Relaxed structures from a DFT study of the gas-phase reaction Hf(N(CH3)2)3Cp + Si(OH)(NH2)3 → Hf(OSi(NH2)3)(N(CH3)2)2Cp + HN(CH3)2; second reactant: a molecular model of a silanol on nitride, surface modeled: silicon nitride

They can include metastable forms and fragments. Learned potentials proposed many of the starting structures.

A free molecule (9 C, 23 H, 1 Hf, 5 N, 1 O and 1 Si atoms, singlet), relaxed in ωB97X-D3(BJ):
40
pbc="F F F"
Hf -0.194 0.638 -0.23
C 0.806 -1.379 -2.248
H 1.707 -0.827 -1.928
H 1.063 -2.457 -2.204
H 0.622 -1.13 -3.314
N -0.323 -1.055 -1.4
C -1.519 -1.782 -1.764
H -1.373 -2.879 -1.685
H -2.352 -1.506 -1.1
H -1.836 -1.573 -2.807
C -3.091 1.318 1.127
H -3.152 1.654 2.182
H -4.005 0.725 0.923
H -3.124 2.211 0.488
N -1.896 0.547 0.882
C -1.845 -0.649 1.717
H -2.705 -1.319 1.523
H -0.931 -1.239 1.527
H -1.847 -0.397 2.795
C 0.772 2.952 -0.533
H 1.521 3.268 0.193
C 1.026 2.222 -1.724
H 2.007 1.909 -2.084
C -0.218 1.974 -2.363
H -0.363 1.43 -3.296
C -1.239 2.532 -1.557
H -2.308 2.494 -1.766
C -0.626 3.139 -0.427
H -1.141 3.645 0.39
N 2.351 -1.08 3.279
H 2.954 -0.435 3.765
H 1.568 -1.369 3.842
Si 2.203 -1.002 1.575
N 3.818 -0.785 1.022
H 4.541 -1.439 1.278
H 3.987 -0.38 0.115
N 1.315 -2.422 1.169
H 0.819 -2.443 0.289
H 1.648 -3.334 1.442
O 1.361 0.221 0.908

The products' complex (11 C, 30 H, 1 Hf, 6 N, 1 O and 1 Si atoms, singlet), relaxed in ωB97X-D3(BJ):
50
pbc="F F F"
Hf -0.034 -0.365 -0.396
C -2.996 -0.213 -0.553
H -2.589 0.812 -0.57
H -3.503 -0.364 -1.529
H -3.779 -0.252 0.232
N -1.946 -1.19 -0.33
C -2.492 -2.524 -0.288
H -3.004 -2.794 -1.237
H -1.708 -3.274 -0.112
H -3.249 -2.642 0.518
C -0.707 -1.375 2.814
H -1.575 -1.872 2.358
H 0.147 -2.063 2.779
H -0.937 -1.158 3.873
N -0.408 -0.155 2.06
C -1.438 0.864 2.313
H -1.203 1.774 1.748
H -2.412 0.475 1.986
H -1.505 1.116 3.386
C 0.315 1.523 -2.903
H -0.338 2.113 -3.578
H 0.702 2.203 -2.131
H 1.175 1.178 -3.523
N -0.402 0.426 -2.295
C -1 -0.41 -3.313
H -1.568 -1.234 -2.855
H -1.696 0.162 -3.96
H -0.241 -0.863 -3.99
C 0.928 -2.658 0.195
H 0.358 -3.33 0.835
C 0.838 -2.585 -1.218
H 0.176 -3.175 -1.852
C 1.743 -1.589 -1.662
H 1.893 -1.277 -2.695
C 2.388 -1.042 -0.525
H 3.106 -0.222 -0.523
C 1.886 -1.706 0.622
H 2.182 -1.502 1.651
N 3.135 2.374 -0.06
H 3.934 2.913 0.239
H 3.006 2.459 -1.058
Si 1.712 2.329 0.922
N 0.944 3.804 1.388
H 1.478 4.549 1.809
H 0.249 4.178 0.759
N 2.225 1.623 2.423
H 3.115 1.152 2.475
H 1.997 2.088 3.289
O 0.612 1.486 0.117
H 0.486 0.23 2.367

The reactants' complex (11 C, 30 H, 1 Hf, 6 N, 1 O and 1 Si atoms, singlet), relaxed in ωB97X-D3(BJ):
50
pbc="F F F"
Hf -0.179 -1.049 0.33
C 2.112 -2.861 1.562
H 2.177 -2.954 2.665
H 1.448 -3.661 1.199
H 3.127 -3.052 1.159
N 1.611 -1.568 1.157
C 2.436 -0.469 1.628
H 2.044 0.502 1.277
H 3.472 -0.545 1.245
H 2.491 -0.43 2.735
C 1.732 -0.115 -1.976
H 2.478 -0.295 -1.189
H 1.797 -0.95 -2.703
H 2.028 0.808 -2.511
N 0.399 0.009 -1.401
C -0.59 0.241 -2.441
H -0.644 -0.601 -3.159
H -1.594 0.376 -2.009
H -0.358 1.151 -3.031
C -2.123 -3.602 -0.336
H -1.912 -4.636 0.003
H -2.609 -3.68 -1.329
H -2.853 -3.166 0.359
N -0.92 -2.806 -0.393
C 0.043 -3.365 -1.332
H -0.352 -3.396 -2.366
H 0.339 -4.395 -1.052
H 0.971 -2.765 -1.355
C -2.065 -1.146 2.028
H -2.416 -2.121 2.365
C -2.57 -0.405 0.925
H -3.377 -0.716 0.26
C -1.827 0.795 0.825
H -1.946 1.577 0.072
C -0.859 0.795 1.867
H -0.123 1.58 2.041
C -1.018 -0.396 2.618
H -0.418 -0.698 3.477
N 1.271 5.129 -0.457
H 0.995 6.096 -0.421
H 2.104 4.981 -1.003
Si 0.151 3.855 -0.226
N -1.17 3.591 -1.315
H -0.972 3.23 -2.236
H -1.887 4.3 -1.364
N -0.649 4.25 1.237
H -0.129 4.631 2.011
H -1.472 3.754 1.538
O 1.092 2.518 -0.315
H 0.716 1.672 -0.659
